Relaxed crystal structures

Lu3YO6 (Ia-3), relaxed in HSE06:
{"group": "Ia-3", "cell": {"a": 10.438}, "sites": [["Y", "8b", 0.25, 0.25, 0.25], ["Lu", "24d", 0.4676, 0, 0.25], ["O", "48e", 0.3927, 0.1507, 0.3804]]}

Dy3YO6 (Ia-3), relaxed in HSE06:
{"group": "Ia-3", "cell": {"a": 10.592}, "sites": [["Y", "8b", 0.25, 0.25, 0.25], ["Dy", "24d", 0.4673, 0, 0.25], ["O", "48e", 0.3908, 0.1514, 0.3796]]}

YB3O6 (R3), relaxed in HSE06:
{"group": "R3", "cell": {"a": 6.764, "c": 6.104}, "sites": [["Y", "3a", 0, 0, 0], ["B", "9b", 0.1861, 0.9608, 0.4452], ["O", "9b", 0.2156, 0.177, 0.3719], ["O", "9b", 0.225, 0.9633, 0.6843]]}

YB3O6 (Pbcn), relaxed in HSE06:
{"group": "Pbcn", "cell": {"a": 8.284, "b": 6.087, "c": 7.733}, "sites": [["Y", "4c", 0, 0.0059, 0.25], ["B", "4c", 0, 0.5081, 0.25], ["B", "8d", 0.1847, 0.3821, 0.5044], ["O", "8d", 0.0869, 0.3548, 0.3607], ["O", "8d", 0.1115, 0.3419, 0.6635], ["O", "8d", 0.1603, 0.0617, 0.9954]]}

Lu3YO6 (R3), relaxed in HSE06:
{"group": "R3", "cell": {"a": 5.677, "c": 14.94}, "sites": [["Y", "3a", 0, 0, 0.358], ["Lu", "3a", 0, 0, 0.1427], ["Lu", "3a", 0, 0, 0.6417], ["Lu", "3a", 0, 0, 0.8559], ["O", "9b", 0.2951, -0.002, 0.2481], ["O", "9b", 0.7046, -0.0073, 0.7488]]}

YP3N6 (Fdd2), relaxed in HSE06:
{"group": "Fdd2", "cell": {"a": 6.976, "b": 20.86, "c": 6.893}, "sites": [["Y", "8a", 0, 0, 0.5], ["P", "8a", 0, 0, 0.0539], ["P", "16b", 0.0129, 0.3353, 0.0364], ["N", "16b", 0.1801, 0.0232, 0.9206], ["N", "16b", 0.1987, 0.3491, 0.8991], ["N", "16b", 0.1832, 0.6917, 0.9423]]}

Tm3YO6 (Ia-3), relaxed in HSE06:
{"group": "Ia-3", "cell": {"a": 10.436}, "sites": [["Y", "8b", 0.25, 0.25, 0.25], ["Tm", "24d", 0.4675, 0, 0.25], ["O", "48e", 0.3924, 0.1504, 0.3805]]}

Tm3YO6 (Ibca), relaxed in HSE06:
{"group": "Ibca", "cell": {"a": 10.442, "b": 10.441, "c": 10.433}, "sites": [["Tm", "8b", 0.25, 0.25, 0.25], ["Y", "8c", 0.4673, 0, 0.25], ["Tm", "8d", 0.25, 0.4658, 0], ["Tm", "8e", 0, 0.25, 0.4668], ["O", "16f", 0.3899, 0.154, 0.381], ["O", "16f", 0.3787, 0.3895, 0.1509], ["O", "16f", 0.1524, 0.3799, 0.3919]]}

Tm3YO6 (Pm), relaxed in HSE06:
{"group": "Pm", "cell": {"a": 13.823, "b": 3.42, "c": 8.467, "beta": 100.5}, "sites": [["Y", "1b", 0.135, 0.5, 0.49], ["Y", "1b", 0.863, 0.5, 0.5168], ["Y", "1a", 0.6328, 0, 0.4906], ["Tm", "1a", 0.3631, 0, 0.5167], ["Tm", "1b", 0.1906, 0.5, 0.139], ["Tm", "1b", 0.8068, 0.5, 0.8684], ["Tm", "1a", 0.6888, 0, 0.1391], ["Tm", "1a", 0.3078, 0, 0.8666], ["Tm", "1b", 0.4651, 0.5, 0.1892], ["Tm", "1b", 0.5293, 0.5, 0.819], ["Tm", "1a", 0.9668, 0, 0.1874], ["Tm", "1a", 0.0303, 0, 0.8197], ["O", "1a", 0.126, 0, 0.2809], ["O", "1a", 0.8715, 0, 0.7254], ["O", "1b", 0.624, 0.5, 0.2819], ["O", "1b", 0.3712, 0.5, 0.7227], ["O", "1b", 0.3238, 0.5, 0.0337], ["O", "1b", 0.6724, 0.5, 0.9722], ["O", "1a", 0.8236, 0, 0.0354], ["O", "1a", 0.1733, 0, 0.9714], ["O", "1b", 0.2919, 0.5, 0.38], ["O", "1b", 0.7065, 0.5, 0.6293], ["O", "1a", 0.7888, 0, 0.3787], ["O", "1a", 0.2093, 0, 0.6263], ["O", "1a", 0.4667, 0, 0.3449], ["O", "1a", 0.5263, 0, 0.6626], ["O", "1b", 0.9686, 0.5, 0.3433], ["O", "1b", 0.0292, 0.5, 0.6638], ["O", "1b", -0.0017, 0.5, 0.0034], ["O", "1a", 0.4973, 0, 0.0032]]}
